Relaxed structures: amorphous SiO2/HfO2 with an oxide layer of 50% Ag and 50% Ta

Each slab has the added oxide between SiO2 below and HfO2 above. Learned potentials melted, quenched and relaxed it. DFT then relaxed only its middle, for up to 12 steps.

A slab (Ag4Hf24O108Si24Ta4), relaxed in r2SCAN:
164
Lattice="10.5 0 0 0 10.5 0 0 0 29" pbc="T T F"
O 3.533 9.895 5.134
O 1.272 0.677 5.223
O 3.287 2.171 5.19
O 3.229 7.18 5.484
O 9.991 2.781 5.577
Si 2.821 0.724 5.737
O 2.45 4.68 5.701
O 9.232 0.253 5.926
O 5.011 3.895 5.878
Si 0.002 1.269 5.984
O 7.404 2.807 6.033
Si 3.462 3.5 6.097
Si 3.416 8.642 6.165
Si 2.376 6.126 6.395
Si 8.826 3.444 6.505
O 8.62 5.064 6.604
O 0.836 6.633 6.557
Si 6.089 3.212 6.881
O 1.993 8.897 6.961
O 4.726 8.61 7.098
O 7.237 9.408 7.052
Si 8.752 9.887 7.226
O 3.221 0.674 7.343
O 6.768 6.92 7.298
O 9.786 8.64 7.398
O 0.48 1.343 7.544
Si 0.744 7.982 7.487
O 5.498 1.942 7.703
O 3.233 3.182 7.696
Si 7.53 5.58 7.72
Si 6.188 8.374 7.716
O 6.457 4.384 7.933
O 3.021 6.167 7.91
O 9.069 2.975 8.047
Si 3.953 1.817 8.245
O 8.807 0.345 8.545
Si 9.789 1.639 8.604
O 1.167 7.562 9.027
O 8.078 5.898 9.233
O 6.063 8.706 9.264
Si 2.517 6.697 9.369
O 3.916 1.41 9.778
O 3.723 7.574 10.009
O 10.256 1.858 10.117
O 2.209 5.512 10.422
Si 5.203 8.058 10.462
Si 7.404 5.883 10.714
O 6.702 4.472 11.018
O 6.148 6.866 10.966
Si 4.154 1.953 11.287
O 3.157 3.214 11.375
O 5.745 2.206 11.506
O 0.499 3.898 11.527
Si 10.083 2.552 11.579
Si 2.05 4.386 11.569
O 5.058 9.197 11.555
O 8.441 2.786 11.848
O 8.573 6.1 11.799
Si 6.874 3.245 12.009
O 10.3 8.065 12.066
O 3.78 0.827 12.378
Ag 10.422 10.118 12.439
O 0.068 1.642 12.79
Si 9.128 7.253 12.791
Ag 1.781 8.157 12.888
Si 4.543 9.964 12.865
O 2.409 4.984 13.034
O 7.826 8.107 13.271
O 6.598 3.529 13.61
O 3.505 9.07 13.688
O 5.896 10.293 13.741
Ag 8.501 1.688 14.006
O 9.8 6.567 14.146
O 4.093 3.397 14.509
Si 2.733 4.36 14.511
Ta 7.023 9.073 14.722
O 8.847 10.015 14.754
O 1.402 3.573 15.016
Si 5.654 3.559 14.964
Ag 2.423 10.305 15.026
O 5.662 7.845 15.074
O 3.133 5.611 15.438
O 5.837 4.942 15.84
O 8.716 4.814 15.941
O 6.227 2.404 15.986
Ta 9.738 6.687 16.016
O 8.147 7.855 16.035
Hf 10.247 3.461 16.11
O 9.106 1.702 16.212
Hf 10.088 10.208 16.242
Hf 4.478 6.783 16.3
O 0.284 8.261 16.316
O 1.203 0.918 16.38
O 3.246 8.394 16.552
O 6.751 9.987 16.591
O 0.528 5.447 16.801
Hf 7.258 1.409 17.341
Hf 7.175 5.018 17.459
O 6.14 6.861 17.637
O 0.547 3.093 17.887
O 8.707 6.532 17.947
O 8.84 10.186 17.882
O 3.098 3.126 18.001
O 8.231 3.201 18.037
O 3.272 6.481 18.041
Hf 7.427 8.386 17.972
O 3.479 10.392 18.028
Hf 1.945 1.396 18.241
Ta 2.406 8.339 18.235
Hf 1.985 4.941 18.389
O 0.993 9.779 18.497
O 5.851 4.252 18.673
O 5.711 1.382 18.878
O 1.021 7.145 18.898
O 6.063 9.225 19.198
Hf 9.644 3.145 19.541
Hf 4.487 3.219 19.521
Ta 4.619 10.336 19.532
O 0.552 1.474 19.704
O 0.485 4.781 19.725
Hf 9.804 6.457 19.669
Hf 9.857 10.307 19.657
O 8.775 8.396 19.863
O 3.339 8.698 19.881
O 3.333 1.401 20.045
O 8.552 1.355 20.021
O 3.183 4.682 20.035
O 8.515 4.887 20.068
O 9.73 3.145 21.692
O 4.477 3.151 21.676
O 9.729 6.647 21.693
O 4.478 6.652 21.672
O 9.728 10.144 21.689
O 4.476 10.153 21.675
O 1.952 3.151 21.874
O 7.204 3.153 21.881
O 1.949 6.65 21.869
O 7.206 6.655 21.881
O 1.949 10.147 21.871
O 7.202 10.157 21.882
Hf 3.069 1.4 22.157
Hf 8.32 1.403 22.176
Hf 3.068 4.902 22.156
Hf 8.32 4.903 22.177
Hf 3.068 8.4 22.154
Hf 8.32 8.406 22.175
Hf 0.489 3.147 23.271
Hf 5.73 3.154 23.264
Hf 0.488 6.648 23.271
Hf 5.73 6.655 23.261
Hf 0.487 10.146 23.269
Hf 5.728 10.155 23.264
O 4.439 1.407 23.632
O 9.697 1.397 23.645
O 4.437 4.907 23.63
O 9.692 4.896 23.649
O 4.437 8.405 23.628
O 9.693 8.404 23.648
O 1.639 1.397 23.688
O 6.88 1.407 23.699
O 1.635 4.902 23.689
O 6.877 4.905 23.693
O 1.637 8.395 23.689
O 6.877 8.406 23.694

A slab (Ag4Hf24O108Si24Ta4), relaxed in r2SCAN:
164
Lattice="10.5 0 0 0 10.5 0 0 0 29" pbc="T T F"
O 6.418 1.572 5.315
O 6.151 4.342 5.341
O 4.098 6.416 5.316
O 1.29 6.825 5.36
O 8.534 3.008 5.488
O 9.166 7.465 5.46
O 7.341 9.453 5.622
O 0.769 2.7 5.887
Si 6.956 3.012 5.884
Si 5.498 5.743 5.948
O 6.619 6.899 5.892
O 4.811 10.078 5.88
O 10.021 4.987 5.95
Si 6.309 0.128 6.074
Si 10.364 6.546 6.09
Si 2.75 7.057 6.055
Si 7.791 7.989 6.175
O 2.642 0.963 6.345
Si 9.867 3.431 6.295
O 2.774 8.665 6.286
Si 3.431 10.082 6.709
Si 2.055 2.389 6.843
O 3.116 3.634 6.864
O 2.64 6.227 7.449
O 6.863 2.955 7.518
O 5.06 5.32 7.455
O 6.517 0.387 7.659
O 10.346 6.828 7.702
Si 3.524 4.917 7.808
O 8.091 8.083 7.783
O 9.66 3.035 7.87
O 3.594 10.123 8.315
O 1.585 2.335 8.401
Si 6.589 1.735 8.545
Si 9.029 7.041 8.622
O 8.13 5.674 8.796
Ag 0.806 9.225 8.779
Si 0.089 2.371 9.039
O 3.338 4.526 9.346
O 5.307 2.117 9.454
O 10.443 0.798 9.607
O 7.801 1.454 9.581
O 5.321 8.636 9.615
Si 3.89 9.357 9.69
O 2.737 8.211 9.909
O 9.501 7.792 9.975
O 10.411 3.286 10.324
O 6.556 4.23 10.348
Si 7.565 5.49 10.368
Si 5.714 2.938 10.834
O 6.846 6.942 10.772
Si 6.297 8.437 10.908
O 7.292 9.72 10.923
Si 3.317 4.548 10.974
O 3.854 10.307 11.007
Si 7.594 0.814 11.074
Si 10.447 0.541 11.285
Si 2.547 7.37 11.347
O 8.734 5.259 11.38
O 3.538 6.109 11.367
O 1.008 6.941 11.368
O 0.276 9.471 11.44
Si 10.205 7.926 11.477
O 4.43 3.538 11.563
O 1.967 4.049 11.619
O 6.475 1.799 11.741
Si 0.618 3.202 11.814
O 8.985 0.902 11.854
O 0.985 1.581 11.939
O 5.422 8.667 12.291
O 2.88 8.405 12.541
Si 4.024 9.55 12.464
O 9.411 7.513 12.769
O 10.259 3.796 12.974
Hf 9.259 5.521 13.346
O 3.967 0.056 13.675
O 7.517 5.542 14.152
Ag 5.938 7.35 14.182
O 4.107 5.963 14.546
O 3.949 2.841 14.775
O 9.919 10.053 15.009
Ta 3.831 1.079 15.31
O 9.801 5.192 15.284
O 0.283 2.249 15.448
Ag 8.312 8.689 15.508
Ta 4.056 4.613 15.713
O 1.493 7.477 15.935
Ag 3.658 8.033 15.903
O 5.448 0.611 16.041
O 2.296 0.469 16.135
O 2.248 4.39 16.131
O 6.034 4.192 16.154
Hf 7.883 5.44 16.197
Ta 0.112 0.584 16.305
O 6.705 7.216 16.303
Hf 0.365 3.916 16.577
O 9.064 1.053 17.243
O 9.128 6.922 17.255
O 8.878 3.989 17.401
O 4.284 5.409 17.537
Ta 0.645 7.404 17.499
O 4.702 9.109 17.695
O 0.01 9.27 17.687
O 4.231 2.308 17.799
Hf 5.878 0.5 18.024
O 0.539 5.534 18.018
O 0.751 2.367 18.083
Hf 5.853 3.792 18.166
O 7.25 9.56 18.204
O 7.042 5.481 18.303
Hf 6.242 7.604 18.262
O 6.998 2.158 18.604
O 2.278 7.528 18.715
Hf 9.177 2.239 18.918
Hf 2.638 2.189 19.136
Hf 9.034 5.778 19.123
O 2.19 0.241 19.21
Hf 9.024 9.151 19.189
Hf 3.23 5.653 19.284
Hf 3.384 9.219 19.27
O 7.717 7.52 19.545
O 2.199 4.058 19.551
O 4.843 0.289 19.686
O 4.732 7.375 19.671
O 10.189 7.478 19.665
O 9.718 0.472 19.755
O 9.711 3.987 19.795
O 4.824 4.234 19.754
O 3.542 2.222 21.34
O 8.792 2.222 21.343
O 3.542 5.724 21.34
O 8.792 5.723 21.343
O 3.543 9.222 21.34
O 8.792 9.22 21.342
O 0.82 2.219 21.542
O 6.071 2.221 21.538
O 0.82 5.719 21.541
O 6.071 5.72 21.537
O 0.821 9.22 21.54
O 6.07 9.222 21.537
Hf 4.96 0.472 21.825
Hf 10.209 0.467 21.827
Hf 4.959 3.972 21.823
Hf 10.208 3.968 21.828
Hf 4.958 7.471 21.823
Hf 10.208 7.469 21.828
Hf 2.295 2.219 22.927
Hf 7.545 2.22 22.928
Hf 2.296 5.718 22.927
Hf 7.545 5.72 22.928
Hf 2.297 9.218 22.927
Hf 7.544 9.22 22.927
O 3.592 0.471 23.297
O 6.399 0.472 23.349
O 8.841 0.469 23.3
O 3.591 3.971 23.296
O 8.84 3.972 23.301
O 3.592 7.471 23.299
O 6.4 7.471 23.349
O 8.841 7.471 23.302
O 1.151 0.468 23.353
O 1.15 3.969 23.355
O 6.4 3.972 23.351
O 1.152 7.469 23.352

A slab (Ag4Hf24O108Si24Ta4), relaxed in r2SCAN:
164
Lattice="10.5 0 0 0 10.5 0 0 0 29" pbc="T T F"
O 5.259 4.156 5.247
O 2.559 4.74 5.178
O 4.433 6.752 5.191
O 10.474 4.151 5.515
Si 4.066 5.213 5.625
O 2.59 8.597 5.624
O 5.955 1.586 5.732
O 5.133 9.379 5.687
O 7.864 3.404 5.925
O 10.284 9.016 5.903
Si 4.122 8.143 6.031
Si 6.244 3.152 6.112
Si 1.242 4.993 6.129
O 0.971 6.608 6.161
O 7.634 10.082 6.189
Si 6.064 0.06 6.346
Si 1.165 8.214 6.332
Si 9.262 3.897 6.59
Si 8.955 9.348 6.828
O 3.843 5.244 7.224
O 9.126 5.378 7.231
O 8.441 7.936 7.402
O 4.256 7.725 7.629
O 5.896 3.523 7.658
O 1.379 4.453 7.681
O 5.434 0.229 7.846
O 9.848 2.943 7.804
O 1.408 8.662 7.865
O 6.817 6.023 8.005
O 9.446 10.3 8.042
Si 8.358 6.497 8.082
Si 3.867 6.323 8.418
Si 6.134 4.733 8.719
Si 0.545 3.571 8.778
Si 5.799 0.179 9.408
O 4.843 5.461 9.441
O 2.666 6.79 9.351
Si 1.708 8.134 9.386
Si 8.738 0.113 9.486
O 7.247 9.944 9.527
O 1.177 2.398 9.642
O 8.657 6.48 9.673
O 8.483 1.705 9.813
O 0.035 4.716 9.773
O 7.018 4.023 9.916
O 5.889 1.675 10.025
O 0.409 7.456 10.025
O 4.607 9.934 10.135
Si 10.088 6.135 10.358
O 2.213 9.262 10.404
Si 7.209 2.483 10.495
O 9.677 9.942 10.605
Si 3.348 10.211 11.121
O 2.796 1.243 11.165
Si 1.444 2.124 11.247
Ag 4.361 5.084 11.725
O 10.074 5.858 11.948
O 0.264 1.314 11.996
O 1.508 3.577 11.971
O 7.342 2.498 12.095
Si 9.894 10.445 12.145
Ag 7.816 5.533 12.199
O 3.854 9.877 12.576
O 8.402 0.203 12.726
O 0.236 9.372 13.014
Ta 0.999 5.081 13.122
O 5.97 4.886 13.185
Si 7.474 1.413 13.36
O 2.824 5.447 13.372
O 5.993 0.969 13.863
O 6.299 8.93 13.924
O 0.962 6.956 13.989
O 8.858 7.949 13.995
O 3.853 8.104 14.218
Si 10.452 8.246 14.183
Ta 4.689 10.035 14.332
O 8.422 2.023 14.499
O 8.449 4.805 14.495
O 0.459 4.28 14.609
O 3.117 0.735 14.794
Si 7.476 8.316 14.817
Ta 6.58 5.134 14.908
Ta 3.176 6.652 14.959
O 7.006 6.893 15.438
O 4.639 5.699 15.499
Hf 9.352 3.4 15.621
O 0.762 2.029 15.742
O 0.291 8.762 15.666
Ag 9.673 0.298 15.764
Si 2.381 1.789 15.784
O 3.25 3.179 15.813
O 6.79 3.681 16.076
O 7.782 9.281 16.077
O 4.671 9.606 16.206
O 2.67 7.465 16.615
O 2.726 1.379 17.399
O 9.067 4.429 17.39
O 8.794 1.928 17.479
Hf 4.107 3.141 17.62
O 9.137 7.188 17.623
Hf 0.545 8.082 17.593
O 5.781 1.937 17.725
O 0.882 6.096 17.683
Hf 3.996 8.537 17.771
Ag 0.724 3.28 17.877
O 5.854 7.666 17.867
Hf 7.772 8.559 17.964
Hf 7.339 3.423 18.058
O 5.476 4.561 18.174
O 9.682 9.615 18.272
O 2.027 9.307 18.359
O 2.857 4.215 18.612
Hf 9.146 0.833 19.119
O 7.345 10.14 19.131
Hf 2.395 0.59 19.235
Hf 9.403 5.807 19.151
O 4.286 9.955 19.182
Hf 5.745 0.813 19.33
Hf 1.948 5.751 19.334
Hf 5.877 6.179 19.274
O 7.578 4.888 19.442
O 3.89 6.997 19.492
O 0.554 1.456 19.554
O 3.956 1.996 19.676
O 7.473 2.125 19.749
O 0.433 7.361 19.738
O 7.556 7.368 19.737
O 0.369 4.618 19.839
O 2.227 0.885 21.374
O 5.726 0.886 21.374
O 9.229 0.886 21.374
O 2.226 6.136 21.372
O 5.727 6.137 21.373
O 9.228 6.136 21.371
O 2.227 3.411 21.566
O 5.727 3.412 21.568
O 9.225 3.412 21.566
O 2.226 8.663 21.564
O 5.727 8.663 21.567
O 9.226 8.662 21.566
Hf 0.475 2.296 21.856
Hf 3.976 2.296 21.857
Hf 7.476 2.297 21.857
Hf 0.476 7.547 21.855
Hf 3.976 7.548 21.855
Hf 7.476 7.548 21.855
Hf 2.227 4.882 22.955
Hf 5.727 4.883 22.956
Hf 9.226 4.883 22.956
Hf 2.227 10.132 22.956
Hf 5.727 10.133 22.957
Hf 9.228 10.132 22.957
O 0.477 0.927 23.331
O 3.976 0.926 23.332
O 7.476 0.925 23.331
O 0.475 6.177 23.329
O 3.975 6.177 23.329
O 7.478 6.176 23.329
O 0.476 3.735 23.379
O 3.977 3.736 23.382
O 7.476 3.735 23.384
O 0.477 8.985 23.38
O 3.976 8.985 23.381
O 7.477 8.984 23.383

A slab (Ag4Hf24O108Si24Ta4), relaxed in r2SCAN:
164
Lattice="10.5 0 0 0 10.5 0 0 0 29" pbc="T T F"
O 8.712 0.802 5.183
O 0.924 1.578 5.298
O 3.072 6.178 5.339
O 3.571 0.845 5.35
O 9.361 3.34 5.425
O 2.744 3.464 5.439
O 8.337 8.736 5.624
O 6.132 10.405 5.581
O 0.664 5.128 5.746
Si 9.87 1.815 5.763
O 8.807 6.131 5.834
O 4.128 8.732 5.809
Si 2.43 1.911 5.867
Si 7.721 10.218 5.926
Si 2.249 4.91 5.987
Si 4.583 10.281 6.108
Si 9.651 4.77 6.169
Si 3.612 7.319 6.395
Si 8.448 7.494 6.665
O 4.711 6.505 7.273
O 9.931 1.533 7.366
O 7.008 7.413 7.359
O 2.352 7.602 7.405
O 2.51 1.845 7.494
O 7.852 10.403 7.539
O 2.392 4.998 7.612
O 4.439 0.126 7.711
O 9.295 4.494 7.741
O 9.434 7.773 7.943
O 7.606 2.42 8.035
O 6.715 4.896 8.123
Si 6.062 6.389 8.134
Si 8.604 1.15 8.22
Si 2.115 6.365 8.444
Si 3.667 1.329 8.513
Si 7.96 3.932 8.494
O 4.771 2.489 8.889
O 0.67 6.376 9.12
Si 9.885 7.289 9.423
O 3.177 6.561 9.631
O 2.98 0.523 9.711
O 9.009 0.844 9.716
O 5.886 6.842 9.669
O 8.405 3.774 10.047
O 8.761 6.43 10.231
Si 4.605 3.123 10.452
O 10.294 8.424 10.519
O 5.455 4.477 10.706
O 3.073 3.611 10.779
O 0.525 4.022 10.765
O 0.779 0.391 10.999
Si 2.309 10.345 11.006
Si 9.712 0.782 11.149
Si 5.615 6.059 11.057
Si 2.949 7.121 11.131
O 2.533 8.7 11.098
Si 9.511 3.7 11.218
O 5.107 1.913 11.446
Si 1.875 4.347 11.622
O 1.96 6 11.799
Si 8.442 6.24 11.836
O 4.393 6.815 11.843
O 9.505 2.216 11.881
O 8.963 10.113 11.983
O 6.86 6.217 12.055
Si 9.873 8.762 12.083
O 3.068 0.526 12.23
O 9.065 4.812 12.33
O 9.084 7.473 12.643
Si 4.358 1.311 12.788
O 1.77 3.744 13.099
O 0.534 9.187 13.124
O 4.148 2.694 13.658
O 4.9 0.329 13.965
O 1.983 0.949 14.507
Ag 9.107 3.32 14.578
Ag 3.716 6.482 14.727
O 7.26 2.045 14.795
Ta 2.297 3.004 14.825
Ta 0.6 10.042 14.876
O 6.195 4.7 15.067
O 2.595 8.807 15.165
O 9.63 0.592 15.297
Hf 5.472 2.88 15.304
O 0.654 3.248 15.513
Hf 3.653 10.468 15.586
O 3.398 4.315 15.666
O 10.45 8.431 15.709
O 8.175 6.523 15.797
O 7.653 9.332 16.018
Ta 7.706 0.66 16.154
O 3.513 1.924 16.169
O 5.795 1.024 16.495
Ta 7.121 5.252 16.671
O 1.5 10.329 16.719
Ag 10.464 4.815 16.872
O 2.841 6.592 16.921
Hf 1.617 8.104 16.949
O 8.207 3.813 17.009
Hf 8.713 7.907 17.152
O 5.455 3.537 17.332
O 5.503 6.301 17.464
O 3.973 10.18 17.607
O 0.052 6.879 17.724
O 8.109 0.96 17.943
Hf 3.856 5.062 17.881
O 9.842 9.578 17.965
Hf 4.56 1.791 18.066
Hf 0.448 0.871 18.209
O 0.506 2.841 18.234
O 7.848 6.228 18.354
O 3.229 3.186 18.56
O 7.324 8.618 18.706
O 1.989 8.343 18.974
Ag 8.4 3.265 19.219
O 2.226 5.333 19.197
O 2.011 0.86 19.346
Hf 6.143 6.84 19.338
Hf 3.388 9.779 19.488
Hf 8.599 9.903 19.502
Hf 0.717 6.693 19.608
Hf 1.59 3.462 19.723
O 4.957 5.23 19.716
O 4.699 1.002 19.872
O 9.826 1.037 19.946
O 4.775 8.308 19.925
O 10.432 4.829 20.021
O 9.852 8.242 20.051
O 3.244 3.04 21.58
O 8.499 3.058 21.579
O 3.25 6.529 21.585
O 8.502 6.558 21.578
O 8.496 10.047 21.587
O 3.244 10.053 21.589
O 5.773 3.049 21.767
O 0.521 3.051 21.781
O 5.775 6.545 21.769
O 0.529 6.552 21.778
O 0.522 10.049 21.794
O 5.768 10.05 21.783
Hf 4.652 1.301 22.069
Hf 9.91 1.301 22.072
Hf 4.653 4.796 22.063
Hf 9.909 4.804 22.065
Hf 4.661 8.295 22.067
Hf 9.909 8.299 22.076
Hf 1.993 3.047 23.168
Hf 7.237 3.053 23.159
Hf 1.992 6.543 23.17
Hf 7.243 6.549 23.16
Hf 1.994 10.047 23.177
Hf 7.24 10.051 23.168
O 3.283 1.3 23.545
O 8.529 1.307 23.534
O 3.283 4.787 23.54
O 8.53 4.808 23.53
O 3.285 8.291 23.534
O 8.533 8.3 23.543
O 0.842 1.302 23.602
O 6.09 1.306 23.592
O 0.84 4.801 23.597
O 6.088 4.8 23.589
O 0.844 8.293 23.607
O 6.094 8.297 23.591

A slab (Ag4Hf24O108Si24Ta4), relaxed in r2SCAN:
164
Lattice="10.5 0 0 0 10.5 0 0 0 29" pbc="T T F"
O 4.519 5.859 5.12
O 4.384 8.617 5.222
O 6.736 7.377 5.259
O 4.951 3.143 5.455
O 8.844 5.83 5.598
Si 5.155 7.275 5.643
O 5.227 0.574 5.657
O 8.979 3.137 5.796
O 2.621 10.382 5.909
O 0.638 4.596 6.054
Si 4.517 4.554 6.111
Si 4.161 9.939 6.128
Si 8.043 7.101 6.194
O 8.569 0.456 6.303
Si 9.541 4.578 6.313
O 9.036 8.365 6.256
O 1.422 2.11 6.364
Si 5.426 1.963 6.472
Si 8.461 1.982 6.818
O 3.075 4.313 6.805
Si 1.598 0.597 6.945
Si 1.624 3.633 6.918
O 6.899 2.22 7.037
Si 9.264 9.726 7.093
O 0.322 10.137 7.137
O 5.689 4.797 7.218
O 5.017 7.252 7.27
O 7.51 6.721 7.692
O 4.508 1.939 7.826
O 4.37 9.854 7.768
O 9.303 4.631 7.947
Si 6.006 6.187 7.99
O 9.339 2.092 8.2
O 2.257 0.732 8.423
O 1.1 3.578 8.471
Si 3.866 0.668 8.609
O 8.564 9.489 8.56
Si 10.008 3.449 8.832
O 5.731 6.072 9.564
O 4.025 0.97 10.16
Si 8.867 9.369 10.17
O 9.962 3.562 10.414
O 10.492 9.132 10.462
Ag 2.192 3.319 10.619
O 8.279 7.919 10.717
O 8.211 0.147 10.816
O 7.407 3.659 10.957
Si 5.395 6.022 11.14
O 4.992 4.471 11.534
O 4.211 7.05 11.496
Si 8.893 3.99 11.55
O 2.444 8.869 11.583
O 4.993 9.67 11.628
Si 4.525 0.723 11.674
O 9.07 5.579 11.811
Si 0.915 9.398 11.758
O 0.943 0.513 11.929
O 5.652 1.851 11.923
Si 6.144 3.379 11.947
Si 8.174 6.941 11.98
O 6.638 6.429 12.077
Si 3.929 8.522 12.117
O 1.745 2.974 12.716
Ag 8.372 0.242 12.847
O 3.367 0.904 12.79
O 9.097 3.073 12.875
Si 1.792 1.397 12.998
O 0.392 8.644 13.108
O 8.509 7.651 13.404
O 6.677 3.666 13.456
O 4.158 8.585 13.716
Si 8.116 3.327 14.188
Si 9.694 8.484 14.203
O 1.211 0.999 14.469
Ag 2.269 3.676 14.734
O 9.205 9.957 14.69
O 8.778 4.585 14.9
O 8.12 1.921 15.078
O 5.3 0.389 15.315
O 10.046 7.538 15.491
Ta 4.907 8.622 15.478
O 4.609 6.738 15.561
Hf 10.097 1.052 15.801
O 6.315 3.447 15.903
Ag 2.936 1.029 16
O 0.381 2.932 16.16
Ta 5.36 5.075 16.212
Hf 8.907 6.002 16.231
Ta 6.346 1.529 16.286
O 3.705 4.028 16.294
O 6.585 8.661 16.252
O 6.998 6.035 16.382
O 3.599 9.211 16.651
O 0.363 10.076 16.808
O 7.282 0.396 17.398
O 9.386 1.777 17.825
O 5.136 2.018 17.814
O 9.429 4.904 17.814
O 8.847 7.399 17.95
O 2.102 2.118 18.087
Hf 0.217 3.319 18.069
O 5.182 4.997 18.061
O 1.854 7.283 18.144
Hf 0.146 8.621 18.1
O 1.831 4.691 18.169
Hf 3.555 3.642 18.341
Hf 7.245 8.818 18.295
O 5.348 7.871 18.453
Hf 3.401 8.679 18.612
O 9.172 9.654 19.003
O 1.573 9.686 19.116
O 3.919 10.389 19.492
Hf 8.735 1.008 19.568
Hf 8.906 6.026 19.647
Hf 2.082 0.988 19.716
Hf 5.513 1.18 19.681
Ta 1.785 6.007 19.675
Hf 5.556 6.218 19.703
O 6.83 10.211 19.724
O 7.192 5.089 19.755
O 3.548 5.059 19.887
O 0.178 1.975 20.031
O 0.209 4.927 20.021
O 7.198 2.253 20.117
O 3.719 2.362 20.124
O 0.197 7.441 20.055
O 7.272 7.555 20.071
O 3.495 7.473 20.191
O 1.928 1.097 21.789
O 5.42 1.095 21.791
O 8.915 1.095 21.791
O 5.418 6.349 21.768
O 1.924 6.354 21.764
O 8.916 6.35 21.765
O 1.925 3.624 21.974
O 5.42 3.622 21.985
O 8.921 3.621 21.98
O 1.927 8.881 21.962
O 5.429 8.879 21.965
O 8.925 8.879 21.963
Hf 0.175 7.764 22.243
Hf 3.676 7.761 22.244
Hf 7.175 7.761 22.247
Hf 0.173 2.509 22.272
Hf 3.672 2.506 22.276
Hf 7.17 2.508 22.278
Hf 1.924 5.102 23.353
Hf 5.42 5.102 23.36
Hf 8.922 5.102 23.355
Hf 1.928 10.34 23.367
Hf 5.427 10.34 23.369
Hf 8.925 10.339 23.368
O 0.174 1.135 23.742
O 0.172 6.394 23.715
O 3.67 6.394 23.722
O 7.169 6.394 23.723
O 3.674 1.134 23.751
O 7.169 1.136 23.752
O 0.174 3.954 23.789
O 3.669 3.952 23.797
O 7.172 3.954 23.795
O 0.176 9.191 23.781
O 3.678 9.19 23.781
O 7.179 9.191 23.786

A slab (Ag4Hf24O108Si24Ta4), relaxed in r2SCAN:
164
Lattice="10.5 0 0 0 10.5 0 0 0 29" pbc="T T F"
O 7.79 6.24 5.237
O 10.41 6.859 5.227
O 4.939 6.402 5.289
O 6.233 4.165 5.462
O 9.533 4.225 5.567
O 2.525 7.428 5.612
O 0.733 9.463 5.598
O 2.498 0.951 5.777
Si 6.339 5.727 5.792
Si 9.263 5.832 5.82
O 10.414 1.648 5.883
O 7.831 2.153 5.859
Si 0.988 7.881 5.947
O 5.089 1.95 6.021
Si 1.001 0.464 6.225
Si 6.422 2.822 6.33
Si 9.294 2.764 6.293
Si 3.802 6.824 6.404
Si 3.625 1.691 6.689
O 2.949 3.075 7.175
O 3.467 5.588 7.437
O 6.349 5.993 7.399
O 9.305 6.053 7.444
O 4.55 7.909 7.369
O 0.857 7.606 7.55
O 0.977 0.293 7.831
O 1.061 4.887 7.787
O 3.947 0.714 7.922
O 9.174 3.035 7.917
O 6.599 3.22 7.917
O 7.126 8.416 7.874
Si 2.572 4.368 8.05
Si 5.906 7.375 8.104
Si 0.24 6.236 8.18
O 9.079 9.995 8.562
O 6.504 0.295 8.667
Si 7.905 3.385 8.894
Ag 2.979 8.98 8.859
Si 7.565 9.588 8.893
Si 5.033 0.812 9.176
Si 0.032 10.399 9.155
O 2.925 4.045 9.582
O 7.821 4.812 9.645
O 0.032 6.588 9.703
O 5.596 7.32 9.69
O 5.213 2.235 9.956
O 0.525 9.137 10.023
O 7.798 2.238 10.06
O 0.012 1.111 10.206
O 4.476 10.309 10.332
O 7.553 8.926 10.379
O 2.475 7.52 10.469
Si 0.901 7.664 10.603
Si 6.478 2.316 11.033
Si 6.48 7.849 10.967
Si 2.486 3.87 11.147
O 1.349 4.978 11.335
Si 7.719 5.02 11.279
O 1.877 2.402 11.419
O 7.105 6.501 11.61
Si 0.551 1.5 11.705
O 9.274 4.931 11.727
O 6.766 3.75 11.784
Si 4.998 10.291 11.919
O 6.171 1 11.971
O 5.62 8.745 12.023
O 0.3 7.237 12.079
O 3.709 4.098 12.184
Si 0.193 5.607 12.264
Ag 3.503 7.378 12.402
O 1.049 0.184 12.54
O 9.918 2.275 12.55
O 3.851 0.005 12.983
O 0.345 5.006 13.723
Si 3.894 4.565 13.762
Hf 9.445 3.625 13.964
O 5.395 5.031 14.013
O 8.173 5.157 13.978
O 2.897 5.802 14.049
Ta 1.977 10.066 14.113
O 2.891 8.468 14.45
O 3.491 3.325 14.767
Ag 5.131 1.013 14.913
Hf 6.796 5.998 15.018
O 6.118 7.912 14.973
O 0.47 9.469 15.116
O 2.554 0.934 15.191
O 8.036 2.799 15.243
O 7.115 0.067 15.306
O 0.344 2.837 15.346
Ag 9.411 0.706 15.538
Hf 2.597 6.922 15.718
O 8.496 7.505 15.849
Ta 2.072 2.74 15.969
Ta 7.141 8.95 16.146
O 0.694 6.316 16.152
O 4.138 6.191 16.598
O 6.872 5.022 16.705
Hf 10.284 8.096 16.658
Ta 7.615 3.285 16.976
O 2.189 4.341 17.064
O 1.907 8.385 17.252
O 8.928 9.473 17.457
O 2.126 1.823 17.597
O 5.944 2.573 17.594
O 5.973 8.948 17.592
O 8.657 1.81 17.763
O 9.264 4.244 17.761
Hf 0.511 5.254 18.058
Hf 3.961 5.193 18.325
O 10.427 7.09 18.475
O 2.333 6.117 18.971
O 5.339 6.284 19.112
Hf 1.88 8.088 19.25
Hf 9.053 10.254 19.318
Hf 9.248 2.826 19.437
Hf 5.642 8.168 19.406
O 4.063 1.044 19.64
O 0.077 1.28 19.57
Hf 2.364 1.942 19.557
Hf 5.882 2.029 19.554
O 3.733 3.614 19.654
O 7.564 1.046 19.849
O 7.315 3.621 19.805
O 0.449 3.993 19.767
O 3.759 8.793 19.782
O 7.444 8.991 19.916
O 0.359 9.245 19.878
O 2.115 2.601 21.53
O 5.613 2.6 21.53
O 9.114 2.6 21.532
O 2.112 7.85 21.532
O 5.614 7.851 21.534
O 9.114 7.851 21.534
O 2.117 5.126 21.724
O 5.613 5.125 21.727
O 9.115 5.124 21.73
O 2.115 10.376 21.726
O 5.616 10.375 21.726
O 9.114 10.374 21.731
Hf 0.366 4.012 22.015
Hf 3.865 4.011 22.015
Hf 7.363 4.012 22.015
Hf 0.365 9.261 22.018
Hf 3.864 9.262 22.015
Hf 7.364 9.261 22.02
Hf 2.116 1.348 23.113
Hf 5.615 1.346 23.114
Hf 9.114 1.347 23.115
Hf 2.116 6.596 23.114
Hf 5.614 6.596 23.116
Hf 9.116 6.596 23.116
O 0.365 0.199 23.541
O 3.866 0.199 23.54
O 7.364 0.199 23.545
O 0.365 2.638 23.485
O 3.864 2.639 23.487
O 7.36 2.638 23.486
O 0.368 5.446 23.54
O 3.865 5.449 23.543
O 7.363 5.45 23.54
O 0.365 7.886 23.488
O 3.861 7.89 23.485
O 7.364 7.889 23.491
